Relaxed structures: amorphous SiO2/HfO2 with an oxide layer of 75% Mo and 25% Ra

Each slab has the added oxide between SiO2 below and HfO2 above. Learned potentials melted, quenched and relaxed it. DFT then relaxed only its middle, for up to 12 steps.

A slab (Hf24Mo6O116Ra2Si24), relaxed in r2SCAN:
172
Lattice="10.5 0 0 0 10.5 0 0 0 31" pbc="T T F"
O 7.487 4.775 5.336
O 4.785 4.361 5.445
O 6.222 2.207 5.608
O 2.153 3.563 5.805
O 9.976 4.324 5.769
O 9.567 6.902 5.801
Si 6.265 3.812 5.894
O 1.538 8.068 6.021
O 0.274 1.742 6.095
Si 8.825 5.439 6.098
O 9.984 9.557 6.19
O 6.051 10.086 6.168
O 8.296 1.01 6.261
Si 0.625 3.317 6.339
Si 3.409 4.463 6.328
O 2.889 5.972 6.349
O 4.306 8.141 6.425
Si 10.488 8.053 6.539
Si 6.728 1.001 6.592
Si 9.77 0.587 6.682
Si 2.859 7.511 6.789
Si 5.507 8.925 7.171
O 6.395 3.799 7.514
O 8.242 5.737 7.585
O 6.797 7.999 7.609
O 0.604 3.731 7.893
O 3.838 4.085 7.862
O 6.477 1.127 8.219
O 0.049 7.833 8.19
O 9.853 0.628 8.289
Si 7.15 6.618 8.402
O 2.609 7.785 8.373
Si 5.287 4.387 8.524
O 4.895 9.647 8.489
O 5.663 5.964 8.59
Si 1.276 8.12 9.235
Si 5.799 0.198 9.364
Si 0.839 3.437 9.471
Si 0.239 0.536 9.64
O 1.185 1.861 9.708
O 1.144 9.681 9.692
O 7.619 6.898 9.894
O 5.276 3.736 9.972
O 1.917 4.517 9.991
O 4.707 0.937 10.311
O 7.058 10.132 10.255
O 10.077 3.76 10.415
O 1.366 7.096 10.501
O 7.67 4.265 10.619
O 9.597 0.591 10.804
O 9.146 8.574 10.998
Si 1.938 5.702 11.094
Si 6.298 3.779 11.216
Si 8.427 10.035 11.155
Si 8.297 7.222 11.3
Si 9.046 4.361 11.466
O 3.478 5.665 11.611
Si 4.81 1.655 11.754
O 6.348 2.265 11.809
O 9.178 5.952 11.78
O 3.83 2.934 12.039
O 5.709 4.689 12.432
O 1.11 5.304 12.468
O 7.243 7.644 12.473
Si 4.096 4.48 12.555
O 8.017 10.139 12.732
O 8.842 3.429 12.782
O 4.669 0.561 12.904
Si 7.44 8.838 13.571
O 2.024 9.797 13.644
O 3.46 4.642 14.038
O 2.001 1.978 14.161
Si 5.405 0.31 14.335
Mo 8.071 2.587 14.314
Mo 1.692 5.292 14.274
O 6.069 9.332 14.278
O 6.566 1.442 14.549
O 8.426 8.326 14.737
Mo 2.337 0.457 14.833
O 1.769 6.823 14.984
O 9.399 1.827 15.074
O 0.68 4.365 15.239
O 7.689 3.888 15.276
O 4.19 0.35 15.406
O 1.191 0.15 16.219
Mo 8.436 8.687 16.616
O 8.618 10.438 16.777
Hf 10.288 1.28 17.329
O 9.779 7.888 17.341
O 6.981 8.296 17.411
O 8.821 2.68 17.614
O 1.17 2.558 17.994
O 3.804 3.236 18.046
Ra 1.725 8.643 18.382
O 10.349 0.178 18.854
O 2.89 0.648 18.88
O 7.084 4.504 18.92
Mo 2.69 2.478 19.069
Mo 8.597 3.684 19.109
O 9.959 4.826 19.155
Ra 6.429 0.448 19.554
O 8.662 2.142 20.2
O 2.203 3.874 20.37
O 4.218 1.931 20.49
O 1.389 6.611 20.674
O 4.857 6.86 20.675
O 8.304 6.904 20.717
O 4.553 9.568 20.703
O 1.372 1.577 20.761
O 1.369 9.483 20.812
O 8.48 9.748 20.765
O 4.927 4.412 20.898
Hf 10.158 0.324 20.995
O 8.35 4.421 21.072
Hf 9.997 5.801 21.113
Hf 3.055 0.333 21.18
Hf 3.249 5.629 21.155
Hf 6.572 5.681 21.156
O 6.552 1.859 22.025
Hf 8.212 2.847 22.341
Hf 1.409 2.944 22.304
Hf 4.841 2.927 22.259
Hf 4.893 8.322 22.271
Hf 8.266 8.405 22.258
O 10.004 1.854 22.421
Hf 1.374 8.155 22.368
O 10.077 7.187 22.536
O 10.441 4.46 22.58
O 3.13 7.081 22.554
O 6.578 7.07 22.553
O 3.096 1.784 22.692
O 10.162 9.662 22.745
O 6.595 4.339 22.797
O 3.051 4.377 22.752
O 6.569 9.541 22.766
O 3.066 9.579 22.81
O 1.36 3.212 24.419
O 4.862 3.208 24.417
O 8.357 3.21 24.416
O 1.364 8.461 24.423
O 4.858 8.46 24.417
O 8.359 8.459 24.419
O 1.36 0.489 24.615
O 4.858 0.488 24.616
O 8.359 0.486 24.613
O 1.361 5.74 24.613
O 4.86 5.737 24.611
O 8.36 5.739 24.614
Hf 3.11 4.625 24.9
Hf 6.609 4.625 24.9
Hf 10.109 4.627 24.901
Hf 3.109 9.874 24.905
Hf 6.608 9.875 24.901
Hf 10.11 9.876 24.904
Hf 1.36 1.962 26.003
Hf 4.859 1.962 26.004
Hf 8.358 1.963 26.001
Hf 1.362 7.211 26.006
Hf 4.86 7.212 26.002
Hf 8.36 7.212 26.004
O 3.108 0.815 26.43
O 6.61 0.817 26.426
O 10.109 0.817 26.428
O 3.111 3.257 26.375
O 6.61 3.259 26.378
O 10.107 3.259 26.375
O 3.111 6.064 26.426
O 6.61 6.066 26.425
O 10.111 6.066 26.428
O 3.113 8.507 26.381
O 6.607 8.508 26.376
O 10.109 8.508 26.379

A slab (Hf24Mo6O116Ra2Si24), relaxed in r2SCAN:
172
Lattice="10.5 0 0 0 10.5 0 0 0 31" pbc="T T F"
O 8.751 1.072 5.399
O 0.899 1.515 5.515
O 9.747 3.645 5.606
O 7.981 8.925 5.676
O 6.188 0.344 5.876
O 3.649 1.097 5.93
O 9.071 6.394 5.883
Si 9.928 2.061 5.986
Si 7.746 10.481 6.116
O 7.373 4.471 6.255
Si 8.949 4.845 6.388
Si 2.13 1.106 6.514
Si 8.864 7.868 6.558
O 10.311 8.581 6.637
Si 5.07 1.144 6.729
O 5.533 2.681 6.895
O 1.906 10.106 7.09
Si 6.373 3.944 7.405
O 9.815 1.931 7.615
O 2.064 2.247 7.647
O 8.029 0.079 7.722
O 5.334 5.141 7.746
Si 0.784 9.171 7.774
O 9.45 4.824 7.945
O 8.181 7.773 8.043
O 4.922 0.519 8.229
O 1.421 7.861 8.459
Si 9.256 0.728 8.554
O 7.304 3.575 8.699
O 10.433 10.126 8.786
O 3.167 4.187 8.896
Si 4.35 5.271 9.015
Si 2.384 2.801 9.111
O 3.718 6.763 9.094
Si 8.55 4.491 9.252
Si 7.881 7.461 9.586
Si 2.502 7.656 9.584
Si 4.652 0.96 9.79
O 3.175 1.612 9.876
O 8.11 5.899 9.854
O 3.144 9.089 9.899
O 8.77 1.192 10.009
O 1.121 3.121 10.001
O 6.331 7.624 9.985
O 5.568 2.164 10.419
O 5.15 5.274 10.445
O 9.294 3.844 10.499
O 8.746 8.348 10.61
O 1.764 7.191 10.938
O 4.914 10.319 10.937
Si 5.69 6.655 11.144
Si 0.168 3.443 11.237
Si 3.92 9.112 11.334
Si 8.9 1.322 11.627
O 4.6 7.696 11.757
O 10.317 2.043 12.02
Si 9.044 8.846 12.132
O 7.798 2.353 12.239
O 0.742 4.604 12.18
Mo 5.952 2.324 12.279
O 6.692 6.185 12.32
Si 1.525 8.102 12.286
O 0.14 8.886 12.252
O 8.583 10.389 12.275
O 2.723 9.213 12.44
O 5.322 3.707 13.022
O 5.471 1.02 13.225
O 8.323 7.923 13.252
O 1.449 6.989 13.418
Si 1.351 5.384 13.487
Si 7.367 6.685 13.71
O 2.813 4.855 13.85
O 8.211 5.525 14.485
O 10.413 0.279 14.585
O 1.789 2.431 14.611
O 0.322 5.133 14.692
O 6.115 7.051 14.692
O 9.273 3.066 14.864
Mo 0.198 1.845 15.171
Si 9.381 4.673 15.228
O 4.474 2.244 15.355
Hf 3.224 3.777 15.423
O 3.509 7.488 15.798
O 10.217 7.896 15.902
O 4.743 5.091 16.142
O 7.456 8.609 16.132
Mo 5.022 6.831 16.199
O 7.018 1.107 16.378
Mo 5.294 1.101 16.508
O 4.572 10.016 16.461
O 9.485 4.766 16.843
O 0.395 1.674 16.882
O 2.071 4.188 16.927
Mo 8.931 8.383 16.964
Ra 1.901 9.339 17.207
O 9.468 9.846 17.728
O 5.361 7.181 17.924
O 4.854 1.848 18.033
Hf 0.621 4.968 18
O 1.294 6.824 18.259
O 8.626 7.075 18.309
Ra 8.597 1.896 18.639
O 0.484 3.468 19.428
O 6.512 3.347 19.71
O 3.251 8.34 19.738
O 0.281 0.582 19.8
O 6.546 0.56 19.79
O 3.282 0.603 19.886
O 3.351 3.156 19.917
O 10.181 5.74 19.881
O 3.31 5.845 19.97
O 6.913 6.062 20.004
Hf 4.917 7.054 20.043
Hf 5.076 1.996 20.133
Mo 8.605 6.965 20.166
Hf 1.725 1.952 20.259
Hf 1.6 7.167 20.27
O 10.16 8.173 20.381
O 7.744 8.456 20.586
O 5.206 8.645 21.27
O 8.64 3.488 21.429
Hf 6.811 4.408 21.351
Hf 10.373 4.396 21.447
Hf 3.406 9.757 21.352
Hf 6.782 10.05 21.416
Hf 10.491 9.963 21.402
Hf 3.374 4.465 21.477
O 1.682 8.699 21.647
O 1.573 3.304 21.785
O 5.101 3.335 21.787
O 5.078 5.898 21.81
O 8.656 0.311 21.853
O 1.656 0.687 21.934
O 5.052 0.67 21.9
O 1.555 5.876 21.863
O 8.706 6.079 21.853
O 3.364 4.741 23.556
O 6.865 4.742 23.554
O 10.372 4.748 23.559
O 3.365 9.993 23.552
O 6.87 9.991 23.552
O 10.364 9.998 23.554
O 3.367 2.019 23.749
O 6.869 2.018 23.748
O 10.367 2.026 23.745
O 6.869 7.268 23.749
O 10.369 7.274 23.748
O 3.367 7.268 23.751
Hf 1.615 0.907 24.034
Hf 5.116 0.905 24.036
Hf 8.619 0.906 24.038
Hf 1.617 6.155 24.043
Hf 5.117 6.155 24.04
Hf 8.619 6.157 24.038
Hf 3.366 3.49 25.14
Hf 6.868 3.49 25.138
Hf 10.368 3.492 25.14
Hf 3.368 8.742 25.136
Hf 6.869 8.741 25.137
Hf 10.368 8.744 25.138
O 1.617 4.785 25.519
O 5.115 4.783 25.512
O 8.614 4.784 25.51
O 1.616 10.036 25.507
O 5.117 10.034 25.509
O 8.616 10.034 25.513
O 1.615 2.342 25.563
O 5.118 2.342 25.562
O 8.619 2.343 25.566
O 1.617 7.595 25.567
O 5.118 7.593 25.563
O 8.619 7.593 25.565

A slab (Hf24Mo6O116Ra2Si24), relaxed in r2SCAN:
172
Lattice="10.5 0 0 0 10.5 0 0 0 31" pbc="T T F"
O 8.5 3.417 5.051
O 6.526 1.433 5.569
Si 7.221 2.867 5.97
O 3.839 0.305 6.139
O 5.876 3.805 6.183
Si 9.366 3.855 6.44
Si 5.399 0.698 6.535
O 9.153 5.465 6.593
O 0.466 3.497 6.66
O 6.089 9.77 6.803
O 1.533 9.385 6.99
Si 2.679 0.043 7.286
O 8.234 2.994 7.322
O 3.312 3.668 7.283
O 7.688 7.738 7.381
O 1.906 1.447 7.518
Si 4.943 3.433 7.494
Si 1.785 3.06 7.585
O 5.182 1.82 7.726
Si 8.811 6.591 7.713
O 10.291 7.312 7.906
Si 6.584 8.789 7.97
Si 1.046 8.331 8.169
O 2.461 7.602 8.612
O 5.242 8.067 8.593
O 3.459 9.999 8.632
O 5.672 4.279 8.674
O 8.081 5.749 8.911
O 7.314 9.8 9.019
O 1.367 3.552 9.082
Si 3.756 8.474 9.164
O 0.505 9.265 9.383
Si 7.004 4.7 9.511
O 7.816 3.372 9.902
Si 0.887 3.16 10.597
Si 7.594 9.83 10.609
O 10.029 2.231 10.754
O 6.423 5.477 10.785
O 3.921 8.508 10.774
O 7.804 0.877 10.907
Si 0.04 8.983 10.907
Si 8.395 2.35 10.988
O 8.938 9.032 10.992
O 0.519 7.439 11.211
O 2.268 2.62 11.27
O 6.368 9.194 11.425
O 0.372 4.44 11.47
O 3.104 0.288 11.938
O 4.942 2.376 11.931
Si 4.995 8.575 12.026
O 0.703 9.949 12.062
Si 3.395 1.86 12.165
Si 6.297 5.933 12.309
O 7.674 2.871 12.376
O 5.149 7.027 12.461
Si 1.021 7.273 12.745
O 7.673 6.627 12.815
Si 6.13 3.032 12.881
O 2.303 8.205 12.904
Si 2.152 9.838 12.892
Si 0.382 4.607 13.079
O 5.867 4.613 13.136
O 1.473 5.809 13.287
O 4.691 9.382 13.408
O 10.136 7.609 13.583
O 3.118 2.094 13.736
O 9.49 5.086 13.75
O 0.821 3.285 13.851
Si 8.887 6.588 13.853
O 6.009 2.369 14.354
O 2.432 10.129 14.46
Si 2.113 2.843 14.717
O 8.497 10.028 14.808
O 3.044 4.189 15.004
O 3.564 7.228 15.07
O 8.37 7.1 15.32
Mo 4.249 9.659 15.308
O 4.759 0.761 15.754
Mo 3 5.819 15.845
O 5.63 8.719 15.787
Mo 8.858 8.828 15.932
O 1.624 2.155 16.055
O 6.2 4.438 16.099
Mo 5.813 2.798 16.163
O 0.045 8.865 16.232
O 1.433 6.129 16.465
O 7.205 2.104 16.999
O 3.377 9.393 17.032
O 4.109 5.576 17.281
O 4.444 2.833 17.384
O 8.048 9.213 17.538
O 9.655 1.028 17.649
O 10.107 3.974 17.577
Hf 0.686 2.177 17.803
Hf 7.801 0.648 18.27
O 8.853 6.449 18.32
O 2.273 3.65 18.361
Ra 6.019 7.527 18.4
Ra 1.331 8.027 18.416
O 5.808 0.143 18.492
Hf 3.882 0.118 18.584
O 1.894 0.792 18.691
Mo 3.845 4.308 18.835
Mo 9.363 4.895 18.899
O 5.447 3.899 19.502
O 8.025 3.93 19.533
O 3.566 6.023 19.585
O 3.674 8.997 19.692
O 7.91 1.2 20.117
O 0.228 2.421 20.087
O 0.088 5.17 20.184
O 0.233 9.614 20.331
Hf 1.338 0.816 20.691
O 3.465 0.876 20.737
O 3.23 3.824 20.658
O 6.926 8.966 20.699
O 6.847 5.938 20.911
Hf 6.884 3.983 21.325
Hf 7.072 0.29 21.612
Hf 3.392 5.856 21.604
O 2.013 7.498 21.563
O 5.861 2.145 21.737
Hf 0.26 3.675 21.74
Hf 3.615 9.067 21.714
O 4.744 7.371 21.912
Hf 0.156 8.448 21.916
Hf 3.842 2.525 22.017
O 9.038 7.349 21.979
Hf 7.064 7.528 22.003
O 1.705 2.199 22.188
O 8.774 4.138 22.196
O 5.024 4.586 22.326
O 1.78 9.958 22.343
O 1.713 4.933 22.398
O 5.229 10.082 22.397
O 8.777 10.146 22.408
O 0.013 3.448 23.972
O 3.511 3.44 23.974
O 7.007 3.444 23.976
O 0.011 8.697 23.973
O 3.512 8.692 23.965
O 7.012 8.696 23.969
O 0.013 0.724 24.159
O 3.513 0.719 24.167
O 7.014 0.723 24.162
O 0.01 5.975 24.17
O 3.511 5.966 24.161
O 7.013 5.97 24.164
Hf 1.759 4.856 24.456
Hf 5.262 4.851 24.455
Hf 8.762 4.858 24.457
Hf 1.762 10.106 24.451
Hf 5.263 10.105 24.451
Hf 8.763 10.107 24.452
Hf 3.513 7.439 25.549
Hf 0.014 2.191 25.554
Hf 3.512 2.189 25.558
Hf 7.013 2.189 25.557
Hf 0.013 7.445 25.558
Hf 7.013 7.442 25.552
O 1.758 3.483 25.93
O 5.258 3.484 25.934
O 8.764 3.483 25.927
O 1.764 8.735 25.924
O 5.261 8.734 25.923
O 8.762 8.736 25.925
O 1.761 1.041 25.98
O 5.265 1.042 25.979
O 8.763 1.041 25.98
O 1.764 6.293 25.981
O 5.262 6.293 25.975
O 8.76 6.294 25.986

A slab (Hf24Mo6O116Ra2Si24), relaxed in r2SCAN:
172
Lattice="10.5 0 0 0 10.5 0 0 0 30" pbc="T T F"
O 1.021 2.878 5.041
O 8.848 3.365 5.021
O 9.662 0.844 5.171
O 3.728 3.622 5.206
O 1.872 5.429 5.228
O 8.934 8.699 5.168
O 8.555 5.945 5.25
O 5.6 1.878 5.509
O 6.349 4.383 5.503
Si 10.038 2.383 5.561
Si 2.183 3.877 5.636
Si 7.954 4.515 5.767
O 3.03 7.819 5.855
Si 8.817 10.15 5.903
Si 5.149 3.364 5.955
Si 9.135 7.288 5.97
O 4.617 9.996 6.023
O 7.244 10.468 6.02
O 0.26 7.228 6.147
Si 1.817 6.752 6.183
Si 5.798 0.552 6.399
Si 4.233 8.568 6.69
O 5.679 7.827 6.885
O 10.024 2.492 7.189
O 2.139 3.711 7.257
O 8.223 7.359 7.329
O 8.171 4.303 7.382
O 9.385 9.998 7.404
O 4.959 3.397 7.582
O 2.187 6.271 7.694
O 5.723 0.973 7.982
Si 9.48 3.697 8.13
Si 6.803 7.678 8.054
O 0.044 4.913 8.233
O 3.749 8.803 8.204
O 1.15 9.013 8.202
Si 1.66 4.864 8.29
Si 10.202 9.527 8.685
O 2.452 0.753 8.826
Si 5.336 2.357 8.776
Si 2.523 9.6 8.923
O 6.395 6.431 8.992
O 6.913 8.994 8.99
O 2.066 3.855 9.57
O 10.427 0.296 9.702
Si 2.495 2.216 9.728
O 6.513 2.9 9.745
O 9.447 3.174 9.662
O 9.351 8.536 9.674
O 4.101 2.285 9.819
O 8.524 5.526 10.251
Si 7.867 8.849 10.302
Si 7.044 6.149 10.443
O 2.613 9.019 10.441
Si 9.202 4.205 10.903
O 1.601 1.797 11.032
Si 0.398 0.715 11.191
O 6.101 5.105 11.233
O 7.304 7.587 11.168
O 7.797 10.169 11.2
Si 6.485 3.5 11.275
O 0.023 4.718 11.709
O 1.033 7.255 11.734
O 8.044 3.497 11.78
Si 1.873 8.661 11.836
O 9.665 1.252 12.106
O 0.876 9.923 12.062
O 5.564 2.701 12.277
Si 8.408 0.317 12.553
Si 0.49 5.998 12.613
O 2.836 8.643 13.128
O 9.546 6.448 13.395
O 9.014 9.511 13.411
O 7.312 0.982 13.464
O 1.513 5.671 13.805
O 4.259 0.552 13.882
Hf 5.669 1.889 14.09
O 8.815 3.92 14.195
O 5.361 4.082 14.439
Hf 3.129 9.743 14.731
Mo 8.928 5.447 14.867
O 0.704 8.096 15.005
Mo 9.575 8.801 14.993
O 5.171 6.858 15.605
O 8.467 7.583 15.568
Hf 1.814 6.304 15.72
O 1.704 0.25 15.762
Mo 5.45 5.122 15.824
O 7.352 5.256 15.91
O 10.32 5.32 15.906
O 6.57 1.737 15.982
O 9.984 2.322 16.024
O 3.064 7.95 16.01
O 4.835 9.664 16.044
O 9.619 10.11 16.118
O 4.053 2.039 16.178
O 3.339 4.96 16.154
Mo 0.512 1.236 16.829
Hf 5.307 0.842 17.167
Mo 4.582 8.154 17.232
O 5.49 4.282 17.404
Hf 3.481 3.375 17.525
O 1.708 2.414 17.622
O 1.304 6.437 17.625
O 6.238 7.683 17.713
Ra 8 3.159 18.026
O 7.162 0.428 18.28
O 10.218 0.831 18.346
O 3.614 7.393 18.537
O 4.376 9.666 18.453
O 4.512 1.957 18.731
O 8.618 5.552 18.981
O 3.49 4.745 19.121
O 8.87 8.783 19.18
Hf 7.54 7.141 19.32
Hf 1.945 6.035 19.39
O 0.776 4.452 19.751
Mo 7.54 10.215 19.888
O 1.585 9.224 20.086
O 6.033 6.366 20.184
O 6.413 8.913 20.182
Hf 3.521 8.887 20.261
O 5.97 3.566 20.47
Ra 0.922 1.907 20.56
Hf 4.749 5.075 20.742
Hf 9.688 5.208 20.692
O 0.617 6.838 20.674
Hf 10.238 8.611 20.716
O 6.645 0.928 20.809
Hf 4.856 1.959 20.769
O 3.678 0.163 21.145
O 3.369 6.944 21.051
O 9.028 10.386 21.101
O 8.956 3.493 21.185
O 8.667 7.093 21.166
O 3.466 3.347 21.288
O 10.049 1.753 22.848
O 10.049 8.754 22.849
O 4.801 1.756 22.867
O 10.049 5.248 22.851
O 4.799 5.254 22.866
O 4.802 8.75 22.866
O 7.52 5.251 23.045
O 7.521 8.749 23.042
O 7.52 1.749 23.051
O 2.273 1.752 23.054
O 2.275 5.248 23.057
O 2.276 8.753 23.056
Hf 3.39 0.003 23.349
Hf 8.638 -0.001 23.328
Hf 8.638 3.501 23.329
Hf 3.392 7.001 23.35
Hf 8.64 7 23.329
Hf 3.391 3.5 23.352
Hf 0.797 1.75 24.437
Hf 6.056 1.748 24.449
Hf 0.801 5.247 24.439
Hf 6.057 5.249 24.446
Hf 6.058 8.747 24.444
Hf 0.801 8.751 24.437
O 4.761 0.003 24.821
O 10.005 0.005 24.803
O 4.762 3.504 24.826
O 10.007 3.499 24.804
O 4.761 7.001 24.826
O 10.008 7.001 24.804
O 1.946 0 24.87
O 1.949 3.497 24.874
O 7.205 3.501 24.862
O 1.947 7 24.866
O 7.205 7 24.86
O 7.204 10.494 24.863

A slab (Hf24Mo6O116Ra2Si24), relaxed in r2SCAN:
172
Lattice="10.5 0 0 0 10.5 0 0 0 31" pbc="T T F"
O 0.058 4.29 5.383
O 0.013 8.662 5.375
O 9.067 2.102 5.491
O 8.322 10.027 5.453
O 1.52 6.485 5.625
O 8.272 7.332 5.648
O 2.605 4.09 5.748
O 2.578 8.879 5.714
O 6.614 1.457 5.772
O 8.034 4.657 5.845
Si 9.034 8.709 6.024
Si 8.101 0.973 6.127
Si 9.26 3.594 6.052
Si 1.323 4.971 6.122
Si 1.286 8.006 6.103
O 4.821 10.1 6.138
O 4.25 2.17 6.232
O 4.728 7.453 6.269
Si 5.319 1.043 6.628
O 4.949 4.838 6.57
Si 3.943 8.838 6.565
Si 3.852 3.66 6.66
Si 8.076 6.075 6.652
Si 5.199 6.271 7.275
O 6.773 6.34 7.536
O 9.126 8.83 7.649
O 9.481 3.463 7.669
O 9.29 6.03 7.733
O 1.049 8.034 7.715
O 8.233 0.871 7.75
O 1.112 4.947 7.75
O 3.565 8.89 8.144
O 5.707 0.946 8.218
O 3.523 3.583 8.22
Si 10.117 4.784 8.373
O 4.507 6.543 8.722
Si 10.39 8.672 8.651
Si 7.152 0.854 8.969
O 1.491 1.993 8.997
O 0.533 10.049 9.225
Si 3.962 7.919 9.385
Si 2.812 2.964 9.522
O 10.086 7.67 9.842
O 7.511 10.065 9.884
Si 0.587 0.973 9.973
O 9.964 4.711 9.959
O 6.762 1.974 10.101
O 2.599 7.695 10.21
O 9.484 1.142 10.39
O 4.033 2.278 10.364
O 5.062 8.485 10.449
O 2.28 4.138 10.497
Si 8.497 0.005 11.1
Si 5.408 1.808 11.07
Si 9.956 7.83 11.437
O 1.23 0.998 11.476
Si 9.674 4.971 11.532
O 5.048 0.32 11.591
O 9.108 9.162 11.702
Si 2.44 7.656 11.823
O 9.212 6.477 11.879
Si 4.95 9.23 11.915
O 8.417 4.059 12
Si 2.136 4.649 12.034
O 0.895 7.991 12.137
O 6.044 2.661 12.332
O 0.532 4.646 12.331
O 2.742 6.134 12.268
O 7.766 0.707 12.361
O 3.465 8.745 12.469
Mo 7.869 2.527 12.875
Si 0.611 1.154 12.995
O 9.8 2.119 13.092
O 2.898 3.702 13.065
O 6.04 8.878 13.052
O 0.138 10.211 13.576
O 1.778 1.563 13.995
O 7.624 2.819 14.502
O 8.973 7.936 14.474
Mo 2.962 2.861 14.791
Hf 7.075 8.939 14.781
O 4.634 2.66 14.883
Mo 10.204 9.168 15.034
O 1.171 8.262 15.08
O 8.408 10.28 15.128
O 9.084 5.124 15.572
O 2.31 4.183 15.792
O 6.95 7.148 15.855
O 5.844 9.721 16.233
O 2.627 1.782 16.372
Mo 8.423 6.369 16.546
Ra 9.543 2.431 16.576
O 0.076 10.082 16.622
Ra 2.999 9.63 16.862
O 7.01 1.661 17.028
O 9.685 7.584 17.006
O 4.242 4.889 17.332
Mo 6.552 0.185 17.73
Hf 2.568 3.273 17.79
O 7.912 5.537 18.024
O 7.966 9.593 17.973
O 0.803 3.895 18.312
O 4.828 0.363 18.454
Hf 9.988 9.118 18.485
Mo 4.298 5.869 18.774
O 2.806 6.89 18.771
O 5.588 7.085 18.864
O 2.287 1.7 19.044
O 8.416 2.905 19.064
O 1.479 9.298 19.08
O 3.066 4.353 19.519
O 9.812 0.266 19.598
O 6.918 0.744 19.665
O 5.619 4.538 19.678
Hf 7.676 4.512 19.86
O 9.605 7.829 19.875
O 4.185 8.858 20.119
Hf 0.891 4.147 20.341
Hf 1.29 0.59 20.387
O 9.593 5.056 20.353
Hf 4.883 0.357 20.52
Hf 8.54 1.523 20.569
Hf 2.449 7.95 20.645
O 0.11 2.373 20.747
O 7.369 6.514 20.948
O 4.148 6.281 20.987
Hf 5.656 7.685 21.006
Hf 4.317 4.008 21.176
O 5.073 2.248 21.327
O 3.038 0.408 21.385
O 1.22 6.258 21.443
Hf 9.399 6.752 21.436
O 7.578 3.177 21.546
O 1.158 9.185 21.522
O 6.181 9.608 21.492
O 2.442 3.536 21.684
O 8.486 0.511 22.479
O 3.504 8.311 22.688
O 0.664 0.882 22.757
O 0.362 4.202 22.935
O 8.604 5.226 22.942
O 8.776 8.056 22.997
O 5.187 4.44 23.058
O 6.092 7.814 23.139
Hf 1.695 2.609 23.303
Hf 6.679 2.921 23.324
Hf 1.981 9.763 23.339
Hf 7.121 9.66 23.406
O 5.984 0.999 23.479
Hf 1.587 5.87 23.561
O 1.129 7.839 23.675
O 3.008 1.159 23.83
Hf 7.259 6.343 24.086
Hf 9.678 0.845 24.249
O 2.623 4.065 24.309
O 8.312 2.34 24.371
Hf 9.467 4.152 24.466
Hf 4.467 7.979 24.542
Hf 9.851 8.123 24.708
O 7.189 4.415 24.773
O 3.17 6.393 24.768
Hf 4.594 0.75 24.912
O 0.275 2.533 24.892
Hf 4.477 4.653 24.873
O 8.501 9.801 24.915
O 0.499 9.895 24.86
O 0.05 5.812 24.952
O 5.785 9.56 25.032
O 3.272 9.542 25.072
O 5.555 6.365 25.305
O 4.924 2.7 25.387
O 8.318 7.101 25.479
